Relaxed structures from a DFT study of an adlayer of acac on Ir(211)

They can include metastable forms and reference structures, such as a clean host or a free molecule. Learned potentials proposed many of the starting structures, and made any amorphous part.

A slab (C5H7Ir72O2), relaxed in rev-vdW-DF2 with the first 36 atoms held:
86
Lattice="10.5678 0 0 -2.1136 10.3543 0 0 0 30" pbc="T T F"
Ir 9.511 0.863 6
Ir 7.397 2.589 6
Ir 5.284 4.314 6
Ir 3.17 6.04 6
Ir 1.057 7.766 6
Ir -1.057 9.492 6
Ir 3.523 0 6.788
Ir 1.409 1.726 6.788
Ir -0.705 3.451 6.788
Ir 7.75 5.177 6.788
Ir 5.636 6.903 6.788
Ir 3.523 8.629 6.788
Ir 5.988 0.863 7.575
Ir 3.875 2.589 7.575
Ir 1.761 4.314 7.575
Ir -0.352 6.04 7.575
Ir 8.102 7.766 7.575
Ir 5.988 9.492 7.575
Ir 0 0 8.363
Ir 8.454 1.726 8.363
Ir 6.341 3.451 8.363
Ir 4.227 5.177 8.363
Ir 2.114 6.903 8.363
Ir 0 8.629 8.363
Ir 2.466 0.863 9.151
Ir 0.352 2.589 9.151
Ir 8.806 4.314 9.151
Ir 6.693 6.04 9.151
Ir 4.579 7.766 9.151
Ir 2.466 9.492 9.151
Ir 7.045 0 9.938
Ir 4.932 1.726 9.938
Ir 2.818 3.451 9.938
Ir 0.705 5.177 9.938
Ir -1.409 6.903 9.938
Ir 7.045 8.629 9.938
Ir 9.498 0.843 10.714
Ir 7.376 2.568 10.716
Ir 5.269 4.295 10.716
Ir 3.155 6.02 10.718
Ir 1.038 7.743 10.723
Ir -1.068 9.471 10.718
Ir 1.397 1.708 11.45
Ir 9.839 3.427 11.459
Ir 7.729 5.156 11.456
Ir 5.625 6.882 11.453
Ir 3.504 8.604 11.452
Ir 1.396 10.327 11.458
Ir 6.022 0.852 12.296
Ir 3.889 2.588 12.253
Ir 1.757 4.335 12.254
Ir -0.374 6.07 12.302
Ir 8.105 7.774 12.292
Ir 5.992 9.497 12.258
Ir 0.008 0.012 13.12
Ir 8.457 1.73 13.119
Ir 6.342 3.441 13.145
Ir 2.107 6.91 13.149
Ir 0.009 8.643 13.141
Ir 4.229 5.184 13.154
Ir 2.448 0.857 13.771
Ir 0.353 2.573 13.77
Ir 8.801 4.3 13.78
Ir 6.676 5.981 13.763
Ir 4.541 7.739 13.755
Ir 2.475 9.495 13.785
Ir 4.846 1.677 14.506
Ir 2.765 3.384 14.499
Ir 0.667 5.085 14.503
Ir 6.987 8.566 14.529
Ir 9.122 6.849 14.555
Ir 4.887 10.288 14.58
H 10.33 0.931 16.298
O 7.845 0.001 16.401
C 6.877 9.615 16.4
O 8.831 6.981 16.627
C 6.721 8.149 16.581
H -1.565 9.761 16.794
C 10.202 0.009 16.883
H 5.708 7.864 16.895
C 7.772 7.344 17.211
H 10.051 0.293 17.94
H 6.78 6.115 18.631
C 7.571 6.885 18.622
H 8.494 6.447 19.02
H 7.223 7.71 19.26

A slab (C5H7Ir72O2), relaxed in rev-vdW-DF2 with the first 36 atoms held:
86
Lattice="10.5678 0 0 -2.1136 10.3543 0 0 0 30" pbc="T T F"
Ir 9.511 0.863 6
Ir 7.397 2.589 6
Ir 5.284 4.314 6
Ir 3.17 6.04 6
Ir 1.057 7.766 6
Ir -1.057 9.492 6
Ir 3.523 0 6.788
Ir 1.409 1.726 6.788
Ir -0.705 3.451 6.788
Ir 7.75 5.177 6.788
Ir 5.636 6.903 6.788
Ir 3.523 8.629 6.788
Ir 5.988 0.863 7.575
Ir 3.875 2.589 7.575
Ir 1.761 4.314 7.575
Ir -0.352 6.04 7.575
Ir 8.102 7.766 7.575
Ir 5.988 9.492 7.575
Ir 0 0 8.363
Ir 8.454 1.726 8.363
Ir 6.341 3.451 8.363
Ir 4.227 5.177 8.363
Ir 2.114 6.903 8.363
Ir 0 8.629 8.363
Ir 2.466 0.863 9.151
Ir 0.352 2.589 9.151
Ir 8.806 4.314 9.151
Ir 6.693 6.04 9.151
Ir 4.579 7.766 9.151
Ir 2.466 9.492 9.151
Ir 7.045 0 9.938
Ir 4.932 1.726 9.938
Ir 2.818 3.451 9.938
Ir 0.705 5.177 9.938
Ir -1.409 6.903 9.938
Ir 7.045 8.629 9.938
Ir 9.498 0.843 10.714
Ir 7.376 2.568 10.716
Ir 5.269 4.295 10.716
Ir 3.155 6.02 10.718
Ir 1.038 7.743 10.723
Ir -1.068 9.471 10.718
Ir 1.397 1.708 11.45
Ir 9.839 3.427 11.459
Ir 7.729 5.156 11.456
Ir 5.625 6.882 11.453
Ir 3.503 8.603 11.452
Ir 1.396 10.327 11.459
Ir 6.021 0.852 12.296
Ir 3.889 2.588 12.253
Ir 1.757 4.335 12.254
Ir -0.375 6.07 12.302
Ir 8.105 7.773 12.292
Ir 5.992 9.497 12.258
Ir 0.008 0.012 13.12
Ir 8.457 1.73 13.12
Ir 6.342 3.441 13.144
Ir 2.107 6.91 13.149
Ir 0.009 8.642 13.141
Ir 4.229 5.184 13.154
Ir 2.448 0.857 13.771
Ir 0.353 2.573 13.77
Ir 8.801 4.299 13.78
Ir 6.675 5.98 13.763
Ir 4.541 7.739 13.755
Ir 2.475 9.495 13.785
Ir 4.846 1.677 14.506
Ir 2.765 3.384 14.499
Ir 0.667 5.084 14.503
Ir 6.986 8.566 14.528
Ir 9.121 6.849 14.555
Ir 4.887 10.288 14.58
H 10.333 0.921 16.305
C 6.875 9.609 16.401
O 5.733 10.352 16.401
O 8.823 6.972 16.626
C 6.715 8.143 16.579
H -1.566 9.748 16.797
H 5.7 7.861 16.889
C 8.089 10.352 16.888
C 7.76 7.331 17.207
H 10.051 0.279 17.945
H 6.747 6.099 18.609
C 7.549 6.856 18.611
H 8.464 6.401 19.007
H 7.211 7.678 19.259

A slab (C5H7Ir72O2), relaxed in rev-vdW-DF2 with the first 36 atoms held:
86
Lattice="10.5678 0 0 -2.1136 10.3543 0 0 0 30" pbc="T T F"
Ir 9.511 0.863 6
Ir 7.397 2.589 6
Ir 5.284 4.314 6
Ir 3.17 6.04 6
Ir 1.057 7.766 6
Ir -1.057 9.492 6
Ir 3.523 0 6.788
Ir 1.409 1.726 6.788
Ir -0.705 3.451 6.788
Ir 7.75 5.177 6.788
Ir 5.636 6.903 6.788
Ir 3.523 8.629 6.788
Ir 5.988 0.863 7.575
Ir 3.875 2.589 7.575
Ir 1.761 4.314 7.575
Ir -0.352 6.04 7.575
Ir 8.102 7.766 7.575
Ir 5.988 9.492 7.575
Ir 0 0 8.363
Ir 8.454 1.726 8.363
Ir 6.341 3.451 8.363
Ir 4.227 5.177 8.363
Ir 2.114 6.903 8.363
Ir 0 8.629 8.363
Ir 2.466 0.863 9.151
Ir 0.352 2.589 9.151
Ir 8.806 4.314 9.151
Ir 6.693 6.04 9.151
Ir 4.579 7.766 9.151
Ir 2.466 9.492 9.151
Ir 7.045 0 9.938
Ir 4.932 1.726 9.938
Ir 2.818 3.451 9.938
Ir 0.705 5.177 9.938
Ir -1.409 6.903 9.938
Ir 7.045 8.629 9.938
Ir 9.49 0.843 10.72
Ir 7.382 2.568 10.717
Ir 5.269 4.294 10.717
Ir 3.154 6.016 10.718
Ir 1.044 7.746 10.713
Ir -1.071 9.476 10.715
Ir 1.382 1.701 11.464
Ir 9.844 3.429 11.454
Ir 7.735 5.155 11.453
Ir 5.619 6.88 11.455
Ir 3.509 8.605 11.459
Ir 1.394 10.338 11.452
Ir 6.005 0.866 12.255
Ir 3.872 2.606 12.255
Ir 1.74 4.345 12.302
Ir -0.355 6.04 12.27
Ir 8.108 7.769 12.258
Ir 6.023 9.485 12.298
Ir 10.562 0.001 13.143
Ir 4.219 5.18 13.144
Ir 2.131 6.914 13.122
Ir 0.014 8.642 13.104
Ir 8.457 1.726 13.15
Ir 6.347 3.459 13.155
Ir 2.469 0.846 13.776
Ir 0.344 2.579 13.783
Ir 8.793 4.287 13.767
Ir 6.653 6.011 13.757
Ir 4.587 7.766 13.782
Ir 2.448 9.489 13.774
Ir 4.879 1.658 14.502
Ir 2.777 3.358 14.503
Ir 9.132 6.881 14.526
Ir 4.848 10.304 14.507
Ir 0.654 5.125 14.558
Ir 6.994 8.567 14.591
C -0.715 7.689 16.332
H -0.631 8.784 16.343
O 0.854 5.861 16.51
C 8.46 7.218 16.538
O 7.498 8.186 16.503
C 0.469 7.017 16.863
H 7.171 5.579 17.03
H 1.942 8.479 17.222
H 8.9 5.262 17.353
C 8.111 6.025 17.385
C 1.339 7.767 17.819
H 2.026 7.086 18.334
H 7.962 6.354 18.428
H 0.749 8.357 18.533

A slab (C5H7Ir72O2), relaxed in rev-vdW-DF2 with the first 36 atoms held:
86
Lattice="10.5678 0 0 -2.1136 10.3543 0 0 0 30" pbc="T T F"
Ir 9.511 0.863 6
Ir 7.397 2.589 6
Ir 5.284 4.314 6
Ir 3.17 6.04 6
Ir 1.057 7.766 6
Ir -1.057 9.492 6
Ir 3.523 0 6.788
Ir 1.409 1.726 6.788
Ir -0.705 3.451 6.788
Ir 7.75 5.177 6.788
Ir 5.636 6.903 6.788
Ir 3.523 8.629 6.788
Ir 5.988 0.863 7.575
Ir 3.875 2.589 7.575
Ir 1.761 4.314 7.575
Ir -0.352 6.04 7.575
Ir 8.102 7.766 7.575
Ir 5.988 9.492 7.575
Ir 0 0 8.363
Ir 8.454 1.726 8.363
Ir 6.341 3.451 8.363
Ir 4.227 5.177 8.363
Ir 2.114 6.903 8.363
Ir 0 8.629 8.363
Ir 2.466 0.863 9.151
Ir 0.352 2.589 9.151
Ir 8.806 4.314 9.151
Ir 6.693 6.04 9.151
Ir 4.579 7.766 9.151
Ir 2.466 9.492 9.151
Ir 7.045 0 9.938
Ir 4.932 1.726 9.938
Ir 2.818 3.451 9.938
Ir 0.705 5.177 9.938
Ir -1.409 6.903 9.938
Ir 7.045 8.629 9.938
Ir 9.493 0.845 10.716
Ir 7.381 2.564 10.72
Ir 5.271 4.297 10.71
Ir 3.154 6.023 10.713
Ir 1.036 7.747 10.719
Ir -1.073 9.473 10.717
Ir 1.39 1.71 11.449
Ir 5.622 6.886 11.449
Ir 9.842 3.43 11.457
Ir 7.731 5.147 11.464
Ir 3.502 8.613 11.457
Ir 1.389 10.333 11.454
Ir 5.97 0.897 12.299
Ir 3.879 2.597 12.257
Ir 1.755 4.318 12.284
Ir -0.318 6.022 12.31
Ir 8.122 7.766 12.258
Ir 5.986 9.51 12.254
Ir 6.335 3.445 13.139
Ir 4.244 5.195 13.102
Ir 2.122 6.921 13.123
Ir 0.006 0.006 13.151
Ir 8.45 1.729 13.152
Ir 0.007 8.62 13.15
Ir 2.441 0.822 13.75
Ir 0.317 2.563 13.76
Ir 8.783 4.301 13.782
Ir 6.675 6.04 13.775
Ir 4.579 7.748 13.77
Ir 2.469 9.498 13.78
Ir 2.799 3.398 14.501
Ir 9.069 6.849 14.505
Ir 6.99 8.566 14.5
Ir 4.9 10.266 14.51
Ir 4.871 1.661 14.607
Ir 0.691 5.144 14.574
C 3.169 4.173 16.446
H 3.3 6.885 16.387
O 4.358 2.089 16.504
C 3.137 2.72 16.545
H 4.161 4.635 16.496
O 0.79 4.766 16.628
C 2.05 5.126 16.57
H 1.979 0.931 16.807
H 1.58 7.219 16.772
C 2.419 6.535 16.947
C 2.056 1.94 17.238
H 1.087 2.449 17.163
H 2.676 6.548 18.022
H 2.329 1.837 18.303

A slab (C10H14Ir72O4), relaxed in rev-vdW-DF2 with the first 36 atoms held:
100
Lattice="10.5678 0 0 -2.1136 10.3543 0 0 0 30" pbc="T T F"
Ir 9.511 0.863 6
Ir 7.397 2.589 6
Ir 5.284 4.314 6
Ir 3.17 6.04 6
Ir 1.057 7.766 6
Ir -1.057 9.492 6
Ir 3.523 0 6.788
Ir 1.409 1.726 6.788
Ir -0.705 3.451 6.788
Ir 7.75 5.177 6.788
Ir 5.636 6.903 6.788
Ir 3.523 8.629 6.788
Ir 5.988 0.863 7.575
Ir 3.875 2.589 7.575
Ir 1.761 4.314 7.575
Ir -0.352 6.04 7.575
Ir 8.102 7.766 7.575
Ir 5.988 9.492 7.575
Ir 0 0 8.363
Ir 8.454 1.726 8.363
Ir 6.341 3.451 8.363
Ir 4.227 5.177 8.363
Ir 2.114 6.903 8.363
Ir 0 8.629 8.363
Ir 2.466 0.863 9.151
Ir 0.352 2.589 9.151
Ir 8.806 4.314 9.151
Ir 6.693 6.04 9.151
Ir 4.579 7.766 9.151
Ir 2.466 9.492 9.151
Ir 7.045 0 9.938
Ir 4.932 1.726 9.938
Ir 2.818 3.451 9.938
Ir 0.705 5.177 9.938
Ir -1.409 6.903 9.938
Ir 7.045 8.629 9.938
Ir 9.5 0.842 10.718
Ir 7.383 2.569 10.711
Ir 5.262 4.288 10.712
Ir 3.154 6.022 10.711
Ir 1.039 7.751 10.718
Ir -1.078 9.466 10.724
Ir 1.397 1.703 11.455
Ir 9.854 3.445 11.451
Ir 7.732 5.157 11.459
Ir 5.62 6.881 11.459
Ir 3.518 8.618 11.451
Ir 1.389 10.338 11.455
Ir 5.988 0.875 12.261
Ir 3.887 2.603 12.337
Ir 1.773 4.316 12.261
Ir -0.353 6.059 12.293
Ir 8.108 7.774 12.341
Ir 6.007 9.495 12.293
Ir 0.017 0.012 13.141
Ir 8.469 1.742 13.122
Ir 6.338 3.458 13.113
Ir 4.234 5.176 13.113
Ir 2.126 6.92 13.122
Ir 0.008 8.648 13.141
Ir 2.484 0.885 13.794
Ir 0.333 2.555 13.754
Ir 8.762 4.289 13.758
Ir 6.681 6.025 13.782
Ir 4.564 7.717 13.758
Ir 2.437 9.466 13.754
Ir 0.657 5.118 14.532
Ir 4.883 10.296 14.532
Ir 4.911 1.645 14.582
Ir 2.743 3.415 14.582
Ir 9.132 6.851 14.554
Ir 6.999 8.592 14.555
H 8.269 2.629 16.288
H 3.038 6.899 16.287
C 6.905 0.984 16.393
O 5.773 1.742 16.403
O 2.665 4.279 16.403
C 1.697 5.237 16.393
C 0.296 4.768 16.586
O -1.284 6.591 16.625
O 6.712 8.688 16.625
C 4.611 9.872 16.586
H 9.035 1.093 16.786
H 1.38 7.347 16.782
C 8.131 1.711 16.88
H 0.248 3.719 16.907
C 2.165 6.583 16.878
H 3.592 9.616 16.906
C -0.727 5.612 17.201
C 5.64 9.036 17.2
H 7.983 1.991 17.939
H 2.468 6.496 17.938
H 8.655 4.436 18.514
H 4.734 7.622 18.5
C 9.365 5.279 18.584
C 5.405 8.496 18.579
H 8.838 6.136 19.02
H 6.35 8.16 19.021
H -0.374 4.958 19.23
H 4.91 9.234 19.225

A slab (C10H14Ir72O4), relaxed in rev-vdW-DF2 with the first 36 atoms held:
100
Lattice="10.5678 0 0 -2.1136 10.3543 0 0 0 30" pbc="T T F"
Ir 9.511 0.863 6
Ir 7.397 2.589 6
Ir 5.284 4.314 6
Ir 3.17 6.04 6
Ir 1.057 7.766 6
Ir -1.057 9.492 6
Ir 3.523 0 6.788
Ir 1.409 1.726 6.788
Ir -0.705 3.451 6.788
Ir 7.75 5.177 6.788
Ir 5.636 6.903 6.788
Ir 3.523 8.629 6.788
Ir 5.988 0.863 7.575
Ir 3.875 2.589 7.575
Ir 1.761 4.314 7.575
Ir -0.352 6.04 7.575
Ir 8.102 7.766 7.575
Ir 5.988 9.492 7.575
Ir 0 0 8.363
Ir 8.454 1.726 8.363
Ir 6.341 3.451 8.363
Ir 4.227 5.177 8.363
Ir 2.114 6.903 8.363
Ir 0 8.629 8.363
Ir 2.466 0.863 9.151
Ir 0.352 2.589 9.151
Ir 8.806 4.314 9.151
Ir 6.693 6.04 9.151
Ir 4.579 7.766 9.151
Ir 2.466 9.492 9.151
Ir 7.045 0 9.938
Ir 4.932 1.726 9.938
Ir 2.818 3.451 9.938
Ir 0.705 5.177 9.938
Ir -1.409 6.903 9.938
Ir 7.045 8.629 9.938
Ir 9.5 0.842 10.718
Ir 7.383 2.569 10.711
Ir 5.262 4.288 10.712
Ir 3.154 6.022 10.711
Ir 1.039 7.751 10.718
Ir -1.078 9.466 10.724
Ir 1.397 1.703 11.455
Ir 9.854 3.445 11.451
Ir 7.732 5.157 11.459
Ir 5.62 6.881 11.459
Ir 3.518 8.618 11.451
Ir 1.39 10.338 11.455
Ir 5.988 0.875 12.261
Ir 3.887 2.603 12.337
Ir 1.773 4.316 12.261
Ir -0.352 6.059 12.293
Ir 8.108 7.774 12.341
Ir 6.007 9.495 12.293
Ir 0.017 0.012 13.141
Ir 8.469 1.742 13.122
Ir 6.338 3.458 13.113
Ir 4.234 5.176 13.113
Ir 2.126 6.92 13.122
Ir 0.008 8.648 13.141
Ir 2.484 0.886 13.794
Ir 0.333 2.555 13.754
Ir 8.762 4.289 13.758
Ir 6.681 6.025 13.783
Ir 4.564 7.717 13.758
Ir 2.437 9.466 13.754
Ir 0.657 5.118 14.532
Ir 4.883 10.296 14.532
Ir 4.911 1.645 14.582
Ir 2.743 3.415 14.582
Ir 9.133 6.851 14.554
Ir 7 8.593 14.555
H 8.265 2.633 16.285
H 3.039 6.9 16.284
C 6.905 0.986 16.393
O 5.772 1.742 16.403
O 2.666 4.279 16.403
C 1.698 5.238 16.393
C 0.297 4.769 16.587
O -1.281 6.593 16.625
O 6.716 8.692 16.625
C 4.613 9.874 16.587
H 9.036 1.099 16.783
H 1.382 7.348 16.783
C 8.13 1.715 16.878
H 0.249 3.72 16.908
C 2.167 6.584 16.878
H 3.595 9.616 16.908
C -0.726 5.613 17.201
C 5.645 9.04 17.201
H 7.983 1.996 17.937
H 2.472 6.496 17.937
H 8.625 4.457 18.503
H 4.758 7.619 18.506
C 9.361 5.277 18.581
C 5.413 8.504 18.582
H 8.859 6.144 19.028
H 6.363 8.187 19.029
H -0.387 4.926 19.223
H 4.905 9.238 19.223

A slab (C10H14Ir72O4), relaxed in rev-vdW-DF2 with the first 36 atoms held:
100
Lattice="10.5678 0 0 -2.1136 10.3543 0 0 0 30" pbc="T T F"
Ir 9.511 0.863 6
Ir 7.397 2.589 6
Ir 5.284 4.314 6
Ir 3.17 6.04 6
Ir 1.057 7.766 6
Ir -1.057 9.492 6
Ir 3.523 0 6.788
Ir 1.409 1.726 6.788
Ir -0.705 3.451 6.788
Ir 7.75 5.177 6.788
Ir 5.636 6.903 6.788
Ir 3.523 8.629 6.788
Ir 5.988 0.863 7.575
Ir 3.875 2.589 7.575
Ir 1.761 4.314 7.575
Ir -0.352 6.04 7.575
Ir 8.102 7.766 7.575
Ir 5.988 9.492 7.575
Ir 0 0 8.363
Ir 8.454 1.726 8.363
Ir 6.341 3.451 8.363
Ir 4.227 5.177 8.363
Ir 2.114 6.903 8.363
Ir 0 8.629 8.363
Ir 2.466 0.863 9.151
Ir 0.352 2.589 9.151
Ir 8.806 4.314 9.151
Ir 6.693 6.04 9.151
Ir 4.579 7.766 9.151
Ir 2.466 9.492 9.151
Ir 7.045 0 9.938
Ir 4.932 1.726 9.938
Ir 2.818 3.451 9.938
Ir 0.705 5.177 9.938
Ir -1.409 6.903 9.938
Ir 7.045 8.629 9.938
Ir 9.498 0.843 10.713
Ir 7.374 2.565 10.717
Ir 5.273 4.293 10.716
Ir 3.157 6.02 10.713
Ir 1.033 7.742 10.717
Ir -1.067 9.47 10.716
Ir 1.407 1.713 11.451
Ir 9.844 3.43 11.455
Ir 7.738 5.158 11.459
Ir 5.634 6.89 11.451
Ir 3.503 8.607 11.455
Ir 1.398 10.335 11.459
Ir 5.993 0.877 12.338
Ir 3.885 2.595 12.292
Ir 1.759 4.333 12.262
Ir -0.348 6.055 12.338
Ir 8.112 7.772 12.291
Ir 5.986 9.51 12.262
Ir 0.012 0.018 13.123
Ir 8.456 1.739 13.119
Ir 6.352 3.458 13.138
Ir 4.239 5.195 13.122
Ir 2.115 6.916 13.119
Ir 0.011 8.635 13.138
Ir 2.448 0.813 13.759
Ir 0.325 2.566 13.751
Ir 8.816 4.313 13.787
Ir 6.675 5.991 13.759
Ir 4.552 7.743 13.751
Ir 2.475 9.49 13.787
Ir 2.765 3.396 14.532
Ir 6.992 8.573 14.532
Ir 4.883 1.696 14.56
Ir 0.677 5.099 14.576
Ir 9.111 6.873 14.56
Ir 4.904 10.277 14.576
H 10.364 0.913 16.277
H 4.021 6.093 16.276
O 7.867 0.022 16.404
C 2.661 4.447 16.395
O 1.526 5.2 16.405
C 6.888 9.623 16.395
O 4.589 1.801 16.629
C 2.486 2.982 16.587
O 8.814 6.976 16.629
C 6.711 8.158 16.587
H 4.789 4.561 16.789
H -1.552 9.735 16.791
C 10.226 0.001 16.878
H 1.467 2.722 16.905
C 3.885 5.181 16.877
H 5.692 7.899 16.904
C 3.514 2.144 17.202
C 7.738 7.318 17.2
H 10.075 0.297 17.933
H 3.734 5.476 17.932
H 2.504 0.811 18.512
H 6.728 5.975 18.5
C 3.271 1.603 18.578
C 7.491 6.769 18.573
H 4.19 1.165 18.985
H 8.41 6.332 18.981
H 2.877 2.379 19.25
H 7.091 7.541 19.247

A slab (C10H14Ir72O4), relaxed in rev-vdW-DF2 with the first 36 atoms held:
100
Lattice="10.5678 0 0 -2.1136 10.3543 0 0 0 30" pbc="T T F"
Ir 9.511 0.863 6
Ir 7.397 2.589 6
Ir 5.284 4.314 6
Ir 3.17 6.04 6
Ir 1.057 7.766 6
Ir -1.057 9.492 6
Ir 3.523 0 6.788
Ir 1.409 1.726 6.788
Ir -0.705 3.451 6.788
Ir 7.75 5.177 6.788
Ir 5.636 6.903 6.788
Ir 3.523 8.629 6.788
Ir 5.988 0.863 7.575
Ir 3.875 2.589 7.575
Ir 1.761 4.314 7.575
Ir -0.352 6.04 7.575
Ir 8.102 7.766 7.575
Ir 5.988 9.492 7.575
Ir 0 0 8.363
Ir 8.454 1.726 8.363
Ir 6.341 3.451 8.363
Ir 4.227 5.177 8.363
Ir 2.114 6.903 8.363
Ir 0 8.629 8.363
Ir 2.466 0.863 9.151
Ir 0.352 2.589 9.151
Ir 8.806 4.314 9.151
Ir 6.693 6.04 9.151
Ir 4.579 7.766 9.151
Ir 2.466 9.492 9.151
Ir 7.045 0 9.938
Ir 4.932 1.726 9.938
Ir 2.818 3.451 9.938
Ir 0.705 5.177 9.938
Ir -1.409 6.903 9.938
Ir 7.045 8.629 9.938
Ir 9.498 0.843 10.712
Ir 7.381 2.572 10.711
Ir 5.261 4.291 10.719
Ir 3.159 6.019 10.717
Ir 1.043 7.745 10.713
Ir -1.078 9.464 10.716
Ir 1.393 1.7 11.464
Ir 9.86 3.437 11.453
Ir 7.733 5.162 11.456
Ir 5.627 6.883 11.459
Ir 3.513 8.617 11.452
Ir 1.391 10.333 11.458
Ir 5.982 0.876 12.271
Ir 3.882 2.6 12.34
Ir 1.777 4.319 12.293
Ir -0.349 6.053 12.263
Ir 8.118 7.783 12.342
Ir 5.996 9.496 12.261
Ir 8.466 1.749 13.101
Ir 6.345 3.477 13.12
Ir 4.243 5.188 13.137
Ir 2.131 6.923 13.126
Ir 0.009 8.637 13.119
Ir -2.107 10.348 13.133
Ir 2.461 0.848 13.785
Ir 0.333 2.543 13.762
Ir 8.782 4.289 13.755
Ir 6.707 6.064 13.791
Ir 4.56 7.733 13.758
Ir 2.459 9.475 13.764
Ir 0.656 5.119 14.536
Ir 4.927 10.343 14.537
Ir 4.9 1.652 14.558
Ir 2.774 3.412 14.554
Ir 9.137 6.818 14.583
Ir 6.98 8.59 14.591
C 7.714 0.939 16.303
H 8.76 1.27 16.271
H 1.876 7.823 16.283
C 0.543 6.158 16.406
O -0.604 6.892 16.419
O 5.561 2.019 16.512
O 6.625 9.115 16.507
C 5.464 9.834 16.547
O 2.507 3.525 16.626
C 0.395 4.689 16.589
C 6.797 1.955 16.806
H 2.667 6.302 16.789
H 7.688 3.856 16.936
H -0.617 4.411 16.91
C 1.754 6.908 16.881
C 1.438 3.869 17.206
H 4.226 8.213 17.175
H 3.477 9.823 17.407
C 4.417 9.257 17.459
C 7.342 3.071 17.639
H 1.609 7.202 17.936
H 8.195 2.757 18.256
H 6.549 3.513 18.255
H 0.539 2.47 18.528
H 4.795 9.266 18.496
C 1.215 3.342 18.592
H 2.163 3.002 19.026
H 0.733 4.089 19.237

A slab (C15H21Ir72O6), relaxed in rev-vdW-DF2 with the first 36 atoms held:
114
Lattice="10.5678 0 0 -2.1136 10.3543 0 0 0 30" pbc="T T F"
Ir 9.511 0.863 6
Ir 7.397 2.589 6
Ir 5.284 4.314 6
Ir 3.17 6.04 6
Ir 1.057 7.766 6
Ir -1.057 9.492 6
Ir 3.523 0 6.788
Ir 1.409 1.726 6.788
Ir -0.705 3.451 6.788
Ir 7.75 5.177 6.788
Ir 5.636 6.903 6.788
Ir 3.523 8.629 6.788
Ir 5.988 0.863 7.575
Ir 3.875 2.589 7.575
Ir 1.761 4.314 7.575
Ir -0.352 6.04 7.575
Ir 8.102 7.766 7.575
Ir 5.988 9.492 7.575
Ir 0 0 8.363
Ir 8.454 1.726 8.363
Ir 6.341 3.451 8.363
Ir 4.227 5.177 8.363
Ir 2.114 6.903 8.363
Ir 0 8.629 8.363
Ir 2.466 0.863 9.151
Ir 0.352 2.589 9.151
Ir 8.806 4.314 9.151
Ir 6.693 6.04 9.151
Ir 4.579 7.766 9.151
Ir 2.466 9.492 9.151
Ir 7.045 0 9.938
Ir 4.932 1.726 9.938
Ir 2.818 3.451 9.938
Ir 0.705 5.177 9.938
Ir -1.409 6.903 9.938
Ir 7.045 8.629 9.938
Ir 9.497 0.84 10.7
Ir 7.38 2.558 10.703
Ir 5.258 4.296 10.706
Ir 3.149 6.016 10.714
Ir 1.045 7.744 10.713
Ir -1.077 9.468 10.704
Ir 1.396 1.714 11.448
Ir 5.628 6.891 11.448
Ir 3.517 8.617 11.447
Ir 9.851 3.429 11.456
Ir 7.729 5.157 11.451
Ir 1.395 10.334 11.455
Ir 6 0.873 12.33
Ir 3.873 2.609 12.284
Ir 1.754 4.327 12.323
Ir -0.334 6.054 12.276
Ir 8.107 7.777 12.329
Ir 5.989 9.493 12.278
Ir 0.012 0.011 13.093
Ir 8.45 1.729 13.093
Ir 6.343 3.463 13.061
Ir 4.235 5.189 13.13
Ir 2.119 6.918 13.122
Ir 0 8.631 13.075
Ir 8.787 4.299 13.73
Ir 6.683 6.031 13.746
Ir 2.455 0.858 13.752
Ir 0.335 2.548 13.761
Ir 4.558 7.735 13.753
Ir 2.489 9.495 13.753
Ir 4.86 1.63 14.625
Ir 2.759 3.402 14.575
Ir 0.652 5.102 14.605
Ir 9.081 6.841 14.613
Ir 7.061 8.654 14.576
Ir 4.906 10.309 14.626
O 5.87 3.118 15.885
O 8.408 0.711 15.98
O -0.292 7.989 16.013
H 0.441 1.015 16.13
C 7.18 10.082 16.203
O 8.922 5.747 16.37
C 5.06 3.896 16.451
C -0.457 5.123 16.517
H 5.108 6.003 16.519
O 4.075 1.211 16.584
C 3.631 3.565 16.588
C 0.771 5.935 16.587
C 0.623 7.372 16.631
O 4.402 9.374 16.563
C 6.687 8.752 16.697
C 0.033 0.215 16.769
H 9.261 3.17 16.793
H -1.346 9.758 16.836
H 6.675 5.229 16.922
H 2.494 8.326 16.86
C 3.47 2.2 17.096
C 5.586 5.158 17.051
H 3.098 4.307 17.193
H 1.601 5.535 17.174
C 5.338 8.781 17.176
H 0.403 3.298 17.275
C -0.559 3.823 17.269
H 7.402 8.166 17.282
C 1.561 8.2 17.44
H 1.16 9.208 17.594
H 10.405 0.634 17.774
H 5.31 5.226 18.116
H 2.229 0.961 18.341
H 9.687 4.023 18.308
C 2.706 1.949 18.363
H 1.806 7.718 18.398
H 4.138 7.572 18.497
C 5.016 8.231 18.542
H 1.955 2.725 18.551
H 5.865 7.686 18.97
H 3.424 1.962 19.201
H 4.757 9.075 19.202
